Relaxed structures from a DFT study of O on F's site next to interstitial H in CaF2 (Fm-3m)

They can include metastable forms and reference structures, such as a clean host or a free molecule. Learned potentials proposed many of the starting structures, and made any amorphous part.

A periodic cell (Ca80F159HO, charge +1, net moment 1 μB), relaxed in r2SCAN:
241
Lattice="10.8766 10.8766 5.4383 5.4383 -10.8766 -10.8766 -10.8766 10.8766 -5.4383" pbc="T T T"
F -4.085 1.357 -14.957
Ca -0.017 -2.711 -13.601
Ca -2.733 0.001 -13.594
Ca -5.441 2.712 -13.59
Ca -0.065 2.78 -13.588
F 1.381 -4.049 -12.252
F -1.359 -1.354 -12.235
F 1.344 -1.321 -12.211
F -4.09 1.358 -12.232
F -1.392 1.368 -12.231
F 1.26 1.439 -12.18
F -6.804 4.077 -12.237
F -4.088 4.081 -12.233
F -1.381 4.099 -12.221
F 1.348 4.1 -12.23
F 1.362 6.802 -12.227
Ca 2.706 -2.735 -10.877
Ca -2.739 2.722 -10.869
Ca -5.447 5.44 -10.882
Ca -0.006 5.452 -10.865
Ca 2.724 8.158 -10.877
Ca 5.45 -5.471 -10.844
Ca -0.051 0.008 -10.833
Ca 2.704 2.754 -10.842
F 4.078 -1.358 -9.621
F 4.079 -6.802 -9.514
F 6.799 -6.804 -9.507
F 1.363 -4.076 -9.531
F 4.075 -4.079 -9.528
F 6.799 -4.074 -9.507
F -1.37 -1.36 -9.505
F 1.357 -1.364 -9.52
F 6.8 -1.352 -9.513
F -4.091 1.358 -9.509
F -1.378 1.366 -9.501
F 1.352 1.361 -9.508
F 4.079 1.362 -9.523
F 6.794 1.358 -9.527
F -4.091 4.078 -9.513
F -1.366 4.079 -9.513
F 1.352 4.089 -9.503
F 4.078 4.083 -9.512
F 6.799 4.076 -9.519
F -6.814 6.792 -9.529
F -4.086 6.797 -9.526
F -1.365 6.802 -9.499
F 1.359 6.802 -9.506
F 4.083 6.797 -9.518
F 6.805 6.793 -9.522
F -1.359 9.518 -9.499
F 1.359 9.517 -9.512
F 4.086 9.514 -9.522
F 6.8 9.514 -9.522
Ca 2.717 -5.441 -8.157
Ca -0.005 -2.722 -8.151
Ca 5.438 -2.718 -8.166
Ca 2.712 0.001 -8.167
Ca 5.441 2.722 -8.154
Ca 10.88 2.725 -8.154
Ca -2.73 5.427 -8.17
Ca 2.728 5.444 -8.156
Ca 8.161 5.438 -8.159
Ca -5.472 8.154 -8.192
Ca 0 8.155 -8.159
Ca 5.45 8.155 -8.165
Ca 2.742 10.875 -8.178
Ca 8.147 -5.426 -8.144
Ca 10.891 -2.713 -8.139
Ca 8.163 0.005 -8.147
Ca -0.008 2.72 -8.15
F 1.354 -4.089 -6.806
F 4.076 -4.077 -6.81
F 6.79 -4.072 -6.798
F 9.515 -4.069 -6.785
F 1.356 -1.357 -6.805
F 4.074 -1.361 -6.845
F 6.795 -1.359 -6.801
F 9.518 -1.353 -6.784
F 12.241 -1.349 -6.79
F -1.367 1.365 -6.789
F 1.357 1.36 -6.802
F 4.077 1.355 -6.808
F 6.799 1.362 -6.801
F 9.521 1.365 -6.792
F 12.238 1.373 -6.797
F -4.082 4.082 -6.794
F -1.355 4.084 -6.792
F 1.362 4.086 -6.797
F 4.081 4.077 -6.797
F 6.805 4.077 -6.801
F 9.523 4.084 -6.798
F 12.246 4.106 -6.801
F -6.811 6.793 -6.805
F -4.117 6.788 -6.83
F -1.385 6.79 -6.776
F 1.36 6.807 -6.789
F 4.09 6.792 -6.8
F 6.808 6.796 -6.801
F 9.531 6.804 -6.802
F -9.522 9.508 -6.806
F -6.811 9.514 -6.813
F -4.113 9.522 -6.82
F -1.365 9.517 -6.767
F 1.383 9.506 -6.804
F 4.089 9.512 -6.801
F 6.801 9.514 -6.797
F -1.337 12.237 -6.78
F 1.381 12.235 -6.816
F 4.079 12.231 -6.795
Ca 2.707 -2.724 -5.454
Ca 5.436 -0.003 -5.451
Ca 0.027 5.439 -5.468
Ca -2.825 8.145 -5.535
Ca 2.763 8.145 -5.451
Ca -5.478 10.886 -5.456
Ca 0.084 10.878 -5.509
Ca -2.735 13.587 -5.463
Ca 8.153 -2.715 -5.436
Ca -0.005 0.003 -5.439
Ca 10.881 0.004 -5.435
Ca -2.723 2.737 -5.435
Ca 2.723 2.706 -5.445
Ca 8.163 2.72 -5.44
Ca 13.597 2.721 -5.441
Ca -5.455 5.429 -5.444
Ca 5.456 5.431 -5.442
Ca 10.873 5.44 -5.437
Ca -8.166 8.153 -5.448
Ca 8.156 8.156 -5.436
Ca 5.442 10.874 -5.437
Ca 2.727 13.6 -5.441
F 1.353 -1.368 -4.087
F 4.068 -1.364 -4.109
F 6.793 -1.359 -4.082
F 4.08 1.349 -4.085
F -1.361 1.406 -4.078
F 1.355 1.355 -4.083
F 6.803 1.353 -4.082
F 9.518 1.361 -4.068
F 12.24 1.362 -4.082
F 14.958 1.36 -4.085
F -4.069 4.1 -4.069
F 1.369 4.063 -4.084
F 4.1 4.056 -4.085
F 6.808 4.073 -4.077
F 9.524 4.081 -4.08
F 12.238 4.083 -4.083
F -1.351 4.206 -4.077
F 1.419 6.73 -4.072
F -6.787 6.801 -4.082
F -4.061 6.813 -4.099
F 4.099 6.784 -4.074
F 6.807 6.794 -4.079
F 9.522 6.799 -4.08
F -1.32 7.079 -4.053
O -1.356 9.421 -4.057
F -6.802 9.519 -4.085
F 1.389 9.474 -4.06
F 4.087 9.509 -4.074
F 6.8 9.516 -4.075
F -4.092 9.566 -4.07
F -1.4 11.964 -4.056
F -6.813 12.243 -4.075
F 1.34 12.218 -4.091
F 4.066 12.23 -4.075
F -4.138 12.303 -4.074
F -1.367 14.84 -4.076
F 1.344 14.933 -4.072
F -4.08 14.966 -4.076
F 4.071 14.951 -4.079
H -1.431 9.408 -3.053
Ca 2.707 -0.005 -2.733
Ca 8.158 0.003 -2.728
Ca 0.004 2.728 -2.72
Ca 5.449 2.703 -2.728
Ca 10.883 2.726 -2.73
Ca 2.788 5.375 -2.714
Ca 8.163 5.438 -2.72
Ca -2.724 5.464 -2.702
Ca 5.455 8.152 -2.713
Ca 2.74 10.873 -2.716
Ca 8.145 10.878 -2.703
Ca -0.001 13.566 -2.706
Ca 5.431 13.595 -2.717
Ca -2.722 16.307 -2.713
Ca 2.707 16.307 -2.724
Ca 0.273 7.999 -2.629
Ca -2.966 11.047 -2.635
F -1.379 9.507 -1.586
F 6.803 1.345 -1.355
F -1.356 1.368 -1.364
F 1.358 1.355 -1.367
F 4.073 1.355 -1.368
F -1.359 4.094 -1.362
F 1.367 4.061 -1.36
F 4.102 4.057 -1.351
F 6.805 4.065 -1.36
F 9.513 4.071 -1.357
F 12.235 4.072 -1.358
F -1.282 6.809 -1.36
F 4.114 6.792 -1.353
F 6.815 6.792 -1.355
F 9.523 6.792 -1.355
F 4.078 9.513 -1.35
F 9.514 9.517 -1.355
F -1.43 12.224 -1.351
F 1.34 12.209 -1.369
F 4.068 12.232 -1.356
F 6.792 12.245 -1.35
F -1.362 14.938 -1.359
F 1.349 14.928 -1.364
F 4.07 14.951 -1.36
F -1.362 17.666 -1.36
F 1.353 17.661 -1.365
F 1.471 6.719 -1.299
F 1.371 9.485 -1.322
F 6.795 9.517 -1.349
Ca 0.002 -0.003 -0.009
Ca 2.712 2.71 0.001
Ca 5.454 5.441 0.006
Ca 10.875 5.42 -0.001
Ca 8.161 8.154 0.007
Ca 0.011 10.896 0.005
Ca 5.445 10.882 0.01
Ca 2.721 13.595 0.005
Ca 0.001 16.312 -0.002
Ca 2.773 8.153 0.051
F 4.061 4.097 1.358
F 4.094 6.799 1.381
F 6.805 6.804 1.369
F 9.516 6.756 1.361
F 12.229 6.786 1.35
F 4.091 9.524 1.378
F 6.803 9.524 1.366
F 9.517 9.52 1.361
F 4.078 12.24 1.364
F 6.801 12.25 1.362
F 4.081 14.955 1.357
Ca 10.873 8.149 2.715
Ca 8.16 10.885 2.721
F 9.516 9.516 4.074

A periodic cell (Ca80F159HO), relaxed in r2SCAN:
241
Lattice="10.8766 10.8766 5.4383 5.4383 -10.8766 -10.8766 -10.8766 10.8766 -5.4383" pbc="T T T"
F -4.078 1.355 -14.96
Ca -0.001 -2.719 -13.588
Ca -2.72 -0.002 -13.591
Ca -5.439 2.703 -13.609
Ca -0.001 2.723 -13.593
F -6.816 4.044 -12.254
F -4.081 4.057 -12.25
F 1.36 -4.078 -12.229
F -1.36 -1.359 -12.228
F 1.361 -1.359 -12.229
F -4.081 1.352 -12.238
F -1.358 1.358 -12.235
F 1.359 1.36 -12.233
F -1.362 4.081 -12.239
F 1.361 4.078 -12.236
F 1.366 6.799 -12.239
Ca 2.72 -2.719 -10.872
Ca 0.002 0 -10.872
Ca 5.438 -0.002 -10.873
Ca -2.716 2.711 -10.878
Ca 2.718 2.716 -10.873
Ca -5.458 5.344 -10.895
Ca 0.007 5.434 -10.879
Ca 5.436 5.436 -10.875
Ca 2.723 8.157 -10.878
H -4.701 7.42 -10.138
O -4.146 6.864 -9.583
F 4.08 -6.799 -9.523
F 6.796 -6.801 -9.522
F 1.36 -4.079 -9.513
F 4.079 -4.081 -9.513
F 6.799 -4.08 -9.537
F -1.359 -1.359 -9.513
F 1.362 -1.36 -9.513
F 4.08 -1.361 -9.511
F 6.8 -1.36 -9.513
F -4.081 1.347 -9.518
F -1.36 1.362 -9.517
F 1.359 1.36 -9.513
F 4.079 1.357 -9.514
F 6.798 1.359 -9.516
F -4.086 4.045 -9.523
F -1.371 4.09 -9.526
F 1.357 4.078 -9.518
F 4.077 4.076 -9.516
F 6.796 4.077 -9.515
F -6.838 6.795 -9.514
F -1.327 6.804 -9.523
F 1.37 6.798 -9.519
F 4.081 6.796 -9.516
F 6.795 6.795 -9.511
F -1.339 9.531 -9.518
F 1.366 9.519 -9.519
F 4.081 9.515 -9.517
F 6.794 9.517 -9.512
Ca 2.717 -5.44 -8.159
Ca 8.156 -5.437 -8.164
Ca 0.002 -2.718 -8.155
Ca 5.445 -2.726 -8.158
Ca -2.719 0 -8.157
Ca 2.721 -0.002 -8.152
Ca 8.16 0.002 -8.159
Ca -0.01 2.729 -8.159
Ca 5.437 2.717 -8.155
Ca 2.718 5.437 -8.158
Ca 8.156 5.437 -8.153
Ca -2.761 5.479 -8.198
Ca 0.007 8.159 -8.153
Ca 5.435 8.154 -8.154
Ca 2.72 10.873 -8.158
Ca -5.457 8.176 -8.062
F 1.363 -4.08 -6.796
F 4.09 -4.098 -6.786
F 6.8 -4.081 -6.837
F 9.538 -4.077 -6.812
F 1.363 -1.36 -6.795
F 4.089 -1.37 -6.787
F 6.817 -1.37 -6.786
F 12.248 -1.357 -6.8
F 9.55 -1.342 -6.815
F -1.361 1.365 -6.799
F 1.357 1.362 -6.799
F 4.079 1.356 -6.795
F 6.799 1.356 -6.798
F 9.519 1.365 -6.797
F 12.241 1.364 -6.801
F -4.089 4.09 -6.808
F -1.378 4.097 -6.816
F 1.353 4.079 -6.8
F 4.076 4.076 -6.798
F 6.796 4.076 -6.797
F 9.517 4.081 -6.797
F 12.236 4.08 -6.799
F -6.812 6.799 -6.776
F -4.086 6.804 -6.763
F -1.372 6.807 -6.808
F 1.356 6.797 -6.8
F 4.076 6.794 -6.797
F 6.796 6.795 -6.795
F 9.516 6.798 -6.793
F -9.52 9.515 -6.796
F -6.815 9.534 -6.763
F -4.081 9.531 -6.775
F -1.362 9.52 -6.798
F 1.359 9.517 -6.796
F 4.077 9.51 -6.798
F 6.797 9.512 -6.796
F -1.361 12.24 -6.796
F 1.355 12.231 -6.8
F 4.077 12.224 -6.799
Ca 8.251 -2.7 -5.457
Ca 2.718 -2.726 -5.43
Ca 0.001 0.003 -5.439
Ca 5.445 0.001 -5.43
Ca 10.892 0.013 -5.44
Ca -2.722 2.73 -5.45
Ca 2.716 2.719 -5.44
Ca 8.158 2.722 -5.437
Ca 13.598 2.723 -5.441
Ca -5.442 5.434 -5.429
Ca -0.012 5.44 -5.45
Ca 5.437 5.437 -5.437
Ca 10.876 5.44 -5.436
Ca -8.17 8.157 -5.421
Ca -2.717 8.16 -5.429
Ca 2.717 8.154 -5.437
Ca 8.157 8.156 -5.435
Ca -5.44 10.89 -5.421
Ca -0.005 10.875 -5.438
Ca 5.437 10.87 -5.437
Ca -2.721 13.598 -5.437
Ca 2.705 13.579 -5.439
F 1.363 -1.358 -4.077
F 4.09 -1.371 -4.058
F 6.8 -1.32 -4.075
F -1.36 1.365 -4.084
F 1.359 1.36 -4.079
F 4.077 1.357 -4.077
F 6.799 1.379 -4.076
F 9.52 1.363 -4.079
F 12.241 1.364 -4.078
F 14.954 1.355 -4.084
F -4.08 4.08 -4.08
F -1.363 4.082 -4.086
F 1.355 4.08 -4.084
F 4.076 4.077 -4.08
F 6.797 4.086 -4.078
F 9.517 4.081 -4.078
F 12.236 4.079 -4.079
F -6.801 6.798 -4.069
F -4.081 6.8 -4.065
F -1.361 6.799 -4.08
F 1.355 6.797 -4.084
F 4.077 6.796 -4.079
F 6.797 6.798 -4.078
F 9.518 6.799 -4.076
F -6.799 9.518 -4.065
F -4.08 9.52 -4.068
F -1.36 9.518 -4.075
F 1.358 9.515 -4.078
F 4.076 9.512 -4.079
F 6.798 9.513 -4.077
F -6.801 12.24 -4.073
F -4.079 12.241 -4.072
F -1.363 12.236 -4.077
F 1.353 12.231 -4.077
F 4.074 12.227 -4.079
F 4.064 14.934 -4.08
F -4.08 14.958 -4.078
F -1.361 14.955 -4.078
F 1.355 14.951 -4.079
Ca 2.717 0.002 -2.717
Ca 8.156 0.007 -2.719
Ca -0.002 2.722 -2.725
Ca 5.437 2.723 -2.719
Ca 10.874 2.721 -2.719
Ca -2.721 5.44 -2.719
Ca 2.715 5.438 -2.724
Ca 8.157 5.44 -2.719
Ca 0 8.156 -2.719
Ca 5.438 8.156 -2.719
Ca -2.72 10.877 -2.713
Ca 2.717 10.873 -2.718
Ca -0.003 13.594 -2.717
Ca 5.435 13.587 -2.715
Ca -2.718 16.315 -2.72
Ca 2.712 16.315 -2.719
F -1.358 1.361 -1.363
F 1.359 1.36 -1.362
F 4.079 1.364 -1.357
F 6.796 1.364 -1.355
F -1.36 4.08 -1.365
F 1.358 4.078 -1.364
F 4.076 4.082 -1.362
F 6.797 4.081 -1.359
F 9.514 4.08 -1.359
F 12.231 4.077 -1.358
F -1.36 6.798 -1.359
F 1.359 6.798 -1.368
F 4.078 6.798 -1.363
F 6.799 6.8 -1.36
F 9.519 6.8 -1.359
F -1.359 9.516 -1.356
F 1.359 9.516 -1.358
F 4.079 9.517 -1.362
F 6.798 9.518 -1.36
F 9.519 9.52 -1.359
F -1.36 12.235 -1.356
F 1.358 12.234 -1.359
F 4.076 12.234 -1.358
F 6.797 12.239 -1.36
F -1.362 14.954 -1.358
F 1.355 14.953 -1.358
F 4.073 14.955 -1.36
F -1.358 17.673 -1.359
F 1.356 17.674 -1.355
Ca 0 -0.002 -0.004
Ca 2.718 2.721 -0.003
Ca 0 5.438 -0.004
Ca 5.437 5.439 -0.003
Ca 10.874 5.438 0.001
Ca 2.72 8.157 -0.003
Ca 8.16 8.159 -0.003
Ca 5.439 10.878 -0.001
Ca 2.716 13.596 0
F 4.079 4.079 1.356
F 4.081 6.8 1.356
F 6.8 6.799 1.355
F 9.511 6.799 1.359
F 12.217 6.796 1.362
F 4.081 9.517 1.354
F 6.803 9.521 1.355
F 9.52 9.519 1.358
F 4.079 12.237 1.359
F 6.798 12.24 1.356
F 4.075 14.954 1.362
Ca 5.454 8.16 2.706
Ca 10.875 8.157 2.719
Ca 8.162 10.881 2.714
Ca 5.438 13.597 2.718
F 9.519 9.518 4.077
